Relaxed structures: Fm-3m Al(100) on R-3 CrI3(0001)

15 cells of Al(100) on 3 of CrI3(0001), with [035] along [01-10]; the film is strained by +4.0% and +0.0% in the plane and −1.8% along its normal. The learned potential PET-MAD placed the film on the substrate, for up to three pairs of terminations. DFT then relaxed up to 6 Å on each side of the interface, with the rest of the substrate held and the rest of the film rigid, and the same atoms of each slab alone.

The interface (Al90Cr24I72), relaxed in r2SCAN+rVV10:
186
Lattice="10.3368 5.9679 0 -10.3368 5.9679 0 0 0 50.4" pbc="T T F"
I -1.204 1.88 6.878
I -4.471 3.985 6.878
I 2.42 3.985 6.878
I -8.107 6.071 6.878
I -1.216 6.071 6.878
I 5.676 6.071 6.878
I -4.65 7.848 6.878
I 2.241 7.848 6.878
I -1.026 9.953 6.878
Cr 0 0 8.446
Cr -3.446 1.989 8.435
Cr 3.446 1.989 8.435
Cr -3.446 5.968 8.446
Cr 3.446 5.968 8.446
Cr 0 7.957 8.435
I 1.215 1.886 10.003
I -2.42 3.972 10.003
I 4.471 3.972 10.003
I -5.687 6.077 10.003
I 1.204 6.077 10.003
I 8.095 6.077 10.003
I -2.23 7.854 10.003
I 4.661 7.854 10.003
I 1.026 9.94 10.003
I -1.026 1.996 13.54
I -4.661 4.082 13.54
I 2.23 4.082 13.54
I -8.095 5.858 13.54
I -1.204 5.858 13.54
I 5.687 5.858 13.54
I -4.471 7.964 13.54
I 2.42 7.964 13.54
I -1.215 10.05 13.54
Cr 0 0 15.096
Cr -6.891 3.979 15.108
Cr 0 3.979 15.108
Cr 6.891 3.979 15.108
Cr -3.446 5.968 15.096
Cr 3.446 5.968 15.096
I 1.026 1.983 16.665
I -2.241 4.088 16.665
I 4.65 4.088 16.665
I -5.676 5.865 16.665
I 1.216 5.865 16.665
I 8.107 5.865 16.665
I -2.42 7.951 16.665
I 4.471 7.951 16.665
I 1.204 10.056 16.665
I -1.215 2.092 20.201
I -4.65 3.869 20.201
I 2.241 3.869 20.201
I -7.917 5.974 20.201
I -1.026 5.974 20.201
I 5.865 5.974 20.201
I -4.661 8.06 20.201
I 2.23 8.06 20.201
I -1.204 9.837 20.201
Cr -3.446 1.989 21.77
Cr 3.446 1.989 21.77
Cr -6.891 3.979 21.758
Cr 0 3.979 21.758
Cr 6.891 3.979 21.758
Cr 0 7.957 21.77
I 1.204 2.099 23.326
I -2.23 3.876 23.326
I 4.661 3.876 23.326
I -5.865 5.961 23.326
I 1.026 5.961 23.326
I 7.917 5.962 23.326
I -2.241 8.067 23.326
I 4.65 8.067 23.326
I 1.215 9.843 23.326
I -1.206 1.884 26.865
I -4.469 3.983 26.865
I 2.41 3.988 26.861
I -8.102 6.07 26.871
I -1.21 6.067 26.862
I 5.674 6.062 26.861
I -4.646 7.85 26.87
I 2.239 7.854 26.86
I -1.029 9.957 26.858
Cr 3.444 1.998 28.418
Cr -3.439 5.965 28.425
Cr 3.439 5.97 28.417
Cr 10.332 5.968 28.427
Cr 6.887 7.95 28.416
Cr -0.001 7.962 28.411
I 1.205 1.891 30.028
I -2.402 3.968 30.014
I 4.484 3.983 30.002
I -5.691 6.066 30.018
I 1.199 6.073 30.003
I 8.087 6.061 30.011
I -2.233 7.849 30.017
I 4.654 7.851 30.009
I 1.041 9.949 30.002
Al -1.646 1.142 33.534
Al 1.105 1.932 33.514
Al 3.854 2.726 33.549
Al -2.34 3.921 33.521
Al 0.413 4.714 33.545
Al 3.176 5.522 33.546
Al -5.784 5.915 33.518
Al 5.929 6.308 33.546
Al -3.032 6.704 33.55
Al -0.266 7.507 33.545
Al 2.487 8.3 33.547
Al -3.718 9.496 33.539
Al -0.963 10.286 33.546
Al -5.094 3.137 33.553
Al -8.531 5.12 33.552
Al -0.616 2.93 35.55
Al 7.654 5.318 35.55
Al 1.451 6.508 35.55
Al -1.998 8.496 35.55
Al 0.073 0.151 35.553
Al -3.367 2.135 35.554
Al 2.136 3.722 35.553
Al -6.815 4.128 35.558
Al 4.896 4.515 35.55
Al -4.061 4.918 35.553
Al -1.308 5.711 35.554
Al -7.51 6.91 35.551
Al 4.211 7.306 35.552
Al -4.756 7.696 35.552
Al 0.761 9.298 35.552
Al -1.651 1.137 37.576
Al 1.107 1.934 37.573
Al 3.862 2.73 37.577
Al -5.094 3.126 37.577
Al -2.341 3.923 37.574
Al 0.417 4.719 37.576
Al -8.543 5.118 37.576
Al 3.174 5.514 37.575
Al -5.784 5.913 37.573
Al 5.931 6.311 37.575
Al -3.028 6.709 37.577
Al -0.272 7.503 37.574
Al 2.484 8.3 37.573
Al -3.716 9.493 37.575
Al -0.96 10.29 37.574
Al 0.073 0.143 39.596
Al -3.373 2.133 39.596
Al -0.616 2.928 39.596
Al 2.14 3.724 39.596
Al -6.818 4.122 39.596
Al 4.897 4.52 39.596
Al -4.062 4.918 39.596
Al 7.653 5.316 39.596
Al -1.305 5.713 39.596
Al 1.451 6.509 39.596
Al -7.507 6.907 39.596
Al 4.208 7.305 39.596
Al -4.751 7.703 39.596
Al -1.994 8.498 39.596
Al 0.762 9.294 39.596
Al -1.652 1.135 41.577
Al 1.105 1.931 41.577
Al 3.861 2.727 41.577
Al -5.097 3.125 41.577
Al -2.341 3.92 41.577
Al 0.416 4.716 41.577
Al -8.543 5.114 41.577
Al 3.172 5.512 41.577
Al -5.786 5.91 41.577
Al 5.929 6.308 41.577
Al -3.03 6.705 41.577
Al -0.274 7.501 41.577
Al 2.483 8.297 41.577
Al -3.719 9.49 41.577
Al -0.963 10.286 41.577
Al 0.071 0.141 43.578
Al -3.374 2.13 43.578
Al -0.618 2.926 43.578
Al 2.139 3.721 43.578
Al -6.82 4.119 43.578
Al 4.895 4.517 43.578
Al -4.064 4.915 43.578
Al 7.651 5.313 43.578
Al -1.307 5.711 43.578
Al 1.449 6.506 43.578
Al -7.509 6.904 43.578
Al 4.206 7.302 43.578
Al -4.753 7.7 43.578
Al -1.996 8.496 43.578
Al 0.76 9.291 43.578

The strained slab of Fm-3m Al(100) alone (Al90), relaxed in r2SCAN+rVV10:
90
Lattice="10.3368 5.9679 0 -10.3368 5.9679 0 0 0 23.04" pbc="T T F"
Al -1.65 1.135 6.503
Al 1.106 1.931 6.503
Al 3.863 2.727 6.503
Al -5.096 3.125 6.503
Al -2.339 3.92 6.503
Al 0.418 4.716 6.503
Al -8.541 5.114 6.503
Al 3.174 5.512 6.503
Al -5.785 5.91 6.503
Al 5.93 6.308 6.503
Al -3.028 6.705 6.503
Al -0.272 7.501 6.503
Al 2.485 8.297 6.503
Al -3.717 9.49 6.503
Al -0.961 10.286 6.503
Al 0.073 0.141 8.506
Al -3.372 2.131 8.506
Al -0.616 2.926 8.506
Al 2.14 3.722 8.506
Al -6.818 4.12 8.506
Al 4.897 4.518 8.506
Al -4.061 4.916 8.506
Al 7.653 5.314 8.506
Al -1.305 5.711 8.506
Al 1.451 6.507 8.506
Al -7.507 6.905 8.506
Al 4.208 7.303 8.506
Al -4.751 7.701 8.506
Al -1.994 8.496 8.506
Al 0.762 9.292 8.506
Al -1.649 1.137 10.513
Al 1.107 1.933 10.513
Al 3.864 2.729 10.513
Al -5.095 3.127 10.513
Al -2.338 3.922 10.513
Al 0.418 4.718 10.513
Al -8.54 5.116 10.513
Al 3.175 5.514 10.513
Al -5.784 5.911 10.513
Al 5.931 6.309 10.513
Al -3.027 6.707 10.513
Al -0.271 7.503 10.513
Al 2.486 8.299 10.513
Al -3.716 9.492 10.513
Al -0.96 10.288 10.513
Al 0.074 0.143 12.515
Al -3.371 2.133 12.515
Al -0.615 2.928 12.515
Al 2.142 3.724 12.515
Al -6.817 4.122 12.515
Al 4.898 4.52 12.515
Al -4.06 4.918 12.515
Al 7.654 5.316 12.515
Al -1.304 5.713 12.515
Al 1.452 6.509 12.515
Al -7.506 6.907 12.515
Al 4.209 7.305 12.515
Al -4.749 7.703 12.515
Al -1.993 8.498 12.515
Al 0.763 9.294 12.515
Al -1.65 1.135 14.496
Al 1.106 1.931 14.496
Al 3.862 2.727 14.496
Al -5.096 3.125 14.496
Al -2.339 3.92 14.496
Al 0.417 4.716 14.496
Al -8.542 5.114 14.496
Al 3.173 5.512 14.496
Al -5.785 5.91 14.496
Al 5.93 6.308 14.496
Al -3.029 6.705 14.496
Al -0.272 7.501 14.496
Al 2.484 8.297 14.496
Al -3.718 9.49 14.496
Al -0.961 10.286 14.496
Al 0.072 0.141 16.497
Al -3.373 2.13 16.497
Al -0.617 2.926 16.497
Al 2.14 3.721 16.497
Al -6.819 4.119 16.497
Al 4.896 4.517 16.497
Al -4.062 4.915 16.497
Al 7.653 5.313 16.497
Al -1.306 5.711 16.497
Al 1.451 6.506 16.497
Al -7.508 6.904 16.497
Al 4.207 7.302 16.497
Al -4.751 7.7 16.497
Al -1.995 8.496 16.497
Al 0.762 9.291 16.497
